Relaxed structures: Pa-3 PtP2(110) on P21/c SrBiO3(010)

1 cell of PtP2(110) on 1 of SrBiO3(010), with [001] along [100]; the film is strained by +5.0% and +3.9% in the plane and −2.5% along its normal. The learned potential PET-MAD placed the film on the substrate, for up to three pairs of terminations. DFT then relaxed up to 6 Å on each side of the interface, with the rest of the substrate held and the rest of the film rigid, and the same atoms of each slab alone.

The interface (16 Bi, 48 O, 44 P, 22 Pt and 16 Sr atoms), relaxed in r2SCAN+rVV10:
146
Lattice="5.9366 0 0 0 8.4787 0 0 0 60.48" pbc="T T F"
O 2.196 4.132 7.482
O 2.017 0.178 7.556
O 5.594 2.022 8.141
Bi 0.302 4.194 8.23
Sr 3.011 6.359 8.153
Bi 0.252 0.072 8.538
Sr 3.162 2.161 8.529
O 0.532 6.455 8.597
O 4.297 8.163 9.384
O 4.075 4.813 9.773
O 1.095 3.921 10.247
O 0.988 0.391 10.419
O 3.486 2.247 11.12
Sr 5.824 6.309 11.096
Bi 2.954 0.021 11.444
Bi 2.941 4.277 11.398
Sr 0.01 2.209 11.741
O 2.315 6.28 11.705
O 4.687 4.677 12.585
O 4.83 7.989 12.719
O 1.862 3.75 13.171
O 1.718 0.437 13.305
O 5.32 2.019 14.22
Sr 3.046 6.366 14.165
Bi 0 0 14.475
Bi 0 4.239 14.475
O 0.617 6.46 14.73
Sr 2.891 2.113 14.785
O 4.218 8.042 15.646
O 4.075 4.729 15.78
O 1.107 0.489 16.231
O 1.25 3.802 16.365
Sr 5.859 6.352 17.225
O 3.585 2.22 17.28
Bi 2.968 0 17.535
Bi 2.968 4.239 17.535
Sr 0.078 2.127 17.846
O 2.352 6.259 17.791
O 4.687 4.677 18.706
O 4.83 7.989 18.84
O 1.862 3.75 19.291
O 1.718 0.437 19.425
O 5.32 2.019 20.34
Sr 3.046 6.366 20.286
Bi 0 0 20.596
Bi 0 4.239 20.596
Sr 2.891 2.113 20.906
O 0.617 6.46 20.851
O 4.218 8.042 21.766
O 4.075 4.729 21.9
O 1.107 0.489 22.352
O 1.25 3.802 22.486
Sr 5.859 6.352 23.346
O 3.585 2.22 23.401
Bi 2.968 0 23.656
Bi 2.968 4.239 23.656
O 2.352 6.259 23.911
Sr 0.078 2.127 23.966
O 4.687 4.677 24.827
O 4.83 7.989 24.961
O 1.862 3.75 25.412
O 1.718 0.437 25.546
O 5.306 2.06 26.588
Bi 5.901 4.225 26.631
Sr 2.983 6.41 26.605
Bi 0.009 8.466 26.688
O 0.525 6.37 26.853
Sr 2.881 2.112 27.049
O 4.083 4.598 28.087
O 4.265 8.155 28.23
O 1.368 0.502 28.461
O 1.046 3.938 28.877
Sr 5.828 6.274 29.22
O 2.312 6.419 29.335
O 3.354 2.172 29.495
Sr 5.736 2.001 29.615
Bi 2.868 8.437 29.842
Bi 2.85 4.312 29.853
O 5.816 8.267 30.796
O 0.074 6.015 31.787
P 0.292 7.663 32.137
P 4.766 3.129 32.653
Pt 2.51 3.939 32.933
Pt 2.427 8.093 32.882
P 0.27 4.802 32.98
P 1.803 1.823 33.697
P 4.734 8.136 33.666
Pt 5.49 1.847 34.664
P 3.224 5.209 34.729
Pt 5.489 6.069 34.837
P 1.854 6.93 34.808
P 3.136 1.845 35.519
P 0.207 3.927 35.84
P 0.196 0.646 36.672
Pt 2.507 3.949 36.687
P 4.806 7.338 36.735
Pt 2.503 8.223 36.697
P 4.816 3.964 37.579
P 1.844 6.088 37.783
P 3.16 0.949 38.667
Pt 5.467 1.846 38.666
P 1.839 2.742 38.667
Pt 5.464 6.086 38.666
P 3.15 6.085 39.549
P 0.184 8.207 39.75
P 4.807 3.07 40.633
Pt 2.499 3.965 40.636
P 0.192 4.864 40.635
Pt 2.498 8.207 40.637
P 4.815 8.203 41.516
P 1.844 1.849 41.72
Pt 5.464 1.847 42.603
P 3.16 5.188 42.604
Pt 5.467 6.085 42.604
P 1.839 6.981 42.604
P 3.151 1.846 43.487
P 0.184 3.968 43.687
P 0.192 0.625 44.573
Pt 2.498 3.967 44.574
P 4.807 7.309 44.571
Pt 2.499 8.204 44.573
P 4.816 3.964 45.453
P 1.844 6.088 45.658
P 3.16 0.949 46.542
Pt 5.467 1.846 46.541
P 1.839 2.742 46.541
Pt 5.464 6.086 46.541
P 3.15 6.085 47.424
P 0.184 8.207 47.624
P 4.814 3.038 48.538
Pt 2.498 3.946 48.497
P 0.205 4.816 48.464
Pt 2.496 8.222 48.525
P 4.809 8.244 49.383
P 1.87 1.861 49.691
P 3.174 5.253 50.337
Pt 5.472 6.089 50.33
P 1.781 6.952 50.437
Pt 5.443 1.839 50.57
P 3.173 1.908 51.503
P 0.222 4.043 51.657
Pt 2.608 4.152 52.218
Pt 2.441 8.218 52.192
P 4.645 7.256 52.292
P 0.246 0.457 52.484
P 4.636 4.96 53.076

The strained slab of Pa-3 PtP2(110) alone (44 P and 22 Pt atoms), relaxed in r2SCAN+rVV10:
66
Lattice="5.9366 0 0 0 8.4787 0 0 0 34.56" pbc="T T F"
P 0.357 7.305 6.73
P 4.699 3.253 7.362
P 0.283 4.979 7.531
Pt 2.511 4.005 7.67
Pt 2.397 8.016 7.66
P 4.788 8.137 8.218
P 1.788 1.815 8.378
Pt 5.479 1.886 9.311
P 3.195 5.212 9.448
Pt 5.457 6.082 9.524
P 1.808 6.92 9.523
P 3.12 1.844 10.184
P 0.17 3.939 10.501
P 0.166 0.66 11.33
Pt 2.477 3.948 11.37
P 4.779 7.348 11.41
Pt 2.483 8.225 11.377
P 4.792 3.963 12.256
P 1.821 6.088 12.46
P 3.137 0.948 13.344
Pt 5.444 1.845 13.344
P 1.815 2.741 13.344
Pt 5.441 6.085 13.343
P 3.127 6.084 14.226
P 0.161 8.207 14.427
P 4.784 3.069 15.31
Pt 2.476 3.964 15.313
P 0.169 4.864 15.312
Pt 2.475 8.206 15.314
P 4.792 8.202 16.193
P 1.821 1.848 16.397
Pt 5.441 1.846 17.28
P 3.137 5.188 17.282
Pt 5.444 6.085 17.281
P 1.815 6.981 17.281
P 3.127 1.845 18.164
P 0.161 3.967 18.364
P 0.169 0.624 19.25
P 4.784 7.308 19.248
Pt 2.475 3.967 19.251
Pt 2.476 8.204 19.25
P 4.792 3.963 20.131
P 1.821 6.088 20.335
P 3.137 0.948 21.219
Pt 5.444 1.845 21.219
P 1.815 2.741 21.219
Pt 5.441 6.085 21.218
P 3.127 6.084 22.101
P 0.161 8.207 22.302
P 0.182 4.815 23.141
P 4.79 3.037 23.215
Pt 2.475 3.945 23.174
Pt 2.473 8.221 23.202
P 4.786 8.243 24.061
P 1.847 1.861 24.368
P 3.151 5.253 25.014
Pt 5.448 6.088 25.007
P 1.758 6.951 25.114
Pt 5.419 1.839 25.247
P 3.15 1.908 26.181
P 0.199 4.043 26.334
Pt 2.585 4.152 26.895
Pt 2.418 8.217 26.87
P 4.622 7.255 26.969
P 0.222 0.456 27.162
P 4.613 4.96 27.753

The interface (16 Bi, 48 O, 44 P, 22 Pt and 16 Sr atoms), relaxed in r2SCAN+rVV10:
146
Lattice="5.9366 0 0 0 8.4787 0 0 0 60.48" pbc="T T F"
O 4.599 4.269 7.324
O 1.898 3.98 7.613
Sr 3.134 6.045 8.111
Bi 0.159 0.109 8.558
Bi 0.197 4.249 8.604
Sr 3.337 2.408 8.66
O 0.584 6.333 8.803
O 4.066 8.331 8.861
O 5.718 2.246 9.132
O 4.115 4.814 9.969
O 0.832 0.131 10.564
O 1.094 4.112 10.59
O 3.363 2.263 11.265
Sr 5.891 6.328 11.323
Bi 2.847 0.009 11.59
Bi 2.949 4.298 11.62
Sr 5.91 2.176 11.766
O 2.368 6.308 11.948
O 4.687 4.677 12.759
O 4.83 7.989 12.893
O 1.862 3.75 13.344
O 1.718 0.437 13.478
Sr 3.046 6.366 14.339
O 5.32 2.019 14.393
Bi 0 0 14.649
Bi 0 4.239 14.649
O 0.617 6.46 14.904
Sr 2.891 2.113 14.959
O 4.218 8.042 15.819
O 4.075 4.729 15.953
O 1.107 0.489 16.404
O 1.25 3.802 16.538
Sr 5.859 6.352 17.399
O 3.585 2.22 17.454
Bi 2.968 0 17.709
Bi 2.968 4.239 17.709
Sr 0.078 2.127 18.019
O 2.352 6.259 17.964
O 4.687 4.677 18.879
O 4.83 7.989 19.013
O 1.862 3.75 19.465
O 1.718 0.437 19.599
O 5.32 2.019 20.514
Sr 3.046 6.366 20.459
Bi 0 0 20.769
Bi 0 4.239 20.769
O 0.617 6.46 21.024
Sr 2.891 2.113 21.079
O 4.218 8.042 21.94
O 4.075 4.729 22.074
O 1.107 0.489 22.525
O 1.25 3.802 22.659
Sr 5.859 6.352 23.519
O 3.585 2.22 23.574
Bi 2.968 0 23.829
Bi 2.968 4.239 23.829
Sr 0.078 2.127 24.14
O 2.352 6.259 24.085
O 4.687 4.677 25
O 4.83 7.989 25.134
O 1.862 3.75 25.585
O 1.718 0.437 25.719
O 5.332 2.065 26.837
Bi 5.935 4.265 26.806
Sr 3.017 6.415 26.897
Bi 0.029 8.42 26.858
O 0.586 6.353 27.149
Sr 2.874 2.11 27.208
O 4.189 4.599 28.411
O 4.342 8.109 28.513
O 1.483 0.423 28.603
O 1.162 3.923 28.899
Sr 5.734 2.007 29.44
Sr 5.891 6.301 29.588
O 3.377 2.135 29.694
O 2.369 6.386 29.66
Bi 2.864 4.259 30.064
Bi 2.916 8.437 30.065
O 5.928 8.423 30.984
O 0.254 2.218 31.95
P 0.412 0.564 32.31
P 4.905 5.132 32.786
Pt 2.549 0.17 33.051
P 0.408 3.447 33.133
Pt 2.649 4.314 33.089
P 4.857 0.134 33.842
P 1.934 6.44 33.868
Pt 5.619 6.425 34.824
P 3.339 3.063 34.895
P 1.973 1.337 34.974
Pt 5.609 2.205 34.999
P 3.261 6.426 35.686
P 0.33 4.345 36
P 0.319 7.625 36.836
Pt 2.628 0.05 36.864
P 4.93 0.935 36.899
Pt 2.631 4.323 36.852
P 4.942 4.308 37.743
P 1.97 2.183 37.947
Pt 5.591 2.185 38.83
P 1.965 5.53 38.831
Pt 5.593 6.426 38.831
P 3.286 7.323 38.831
P 3.277 2.187 39.713
P 0.31 0.064 39.914
Pt 2.624 0.065 40.801
P 0.318 3.407 40.799
Pt 2.625 4.307 40.8
P 4.933 5.202 40.797
P 4.942 0.069 41.68
P 1.97 6.423 41.884
P 1.965 1.29 42.768
Pt 5.593 2.187 42.768
P 3.286 3.083 42.768
Pt 5.591 6.425 42.767
P 3.277 6.426 43.651
P 0.31 4.304 43.851
Pt 2.626 0.067 44.737
P 4.933 0.963 44.735
Pt 2.624 4.304 44.738
P 0.318 7.647 44.737
P 4.942 4.308 45.618
P 1.97 2.183 45.822
Pt 5.591 2.185 46.705
P 1.965 5.53 46.706
Pt 5.593 6.426 46.706
P 3.286 7.323 46.706
P 3.277 2.187 47.588
P 0.31 0.064 47.789
P 0.332 3.456 48.628
Pt 2.623 0.05 48.689
Pt 2.625 4.326 48.661
P 4.94 5.234 48.702
P 4.936 0.028 49.548
P 1.996 6.41 49.855
Pt 5.598 2.183 50.494
P 3.3 3.018 50.501
P 1.908 1.32 50.601
Pt 5.569 6.433 50.734
P 3.299 6.363 51.667
P 0.349 4.228 51.821
Pt 2.567 0.054 52.357
Pt 2.734 4.119 52.382
P 4.771 1.016 52.456
P 0.372 7.815 52.648
P 4.762 3.311 53.24
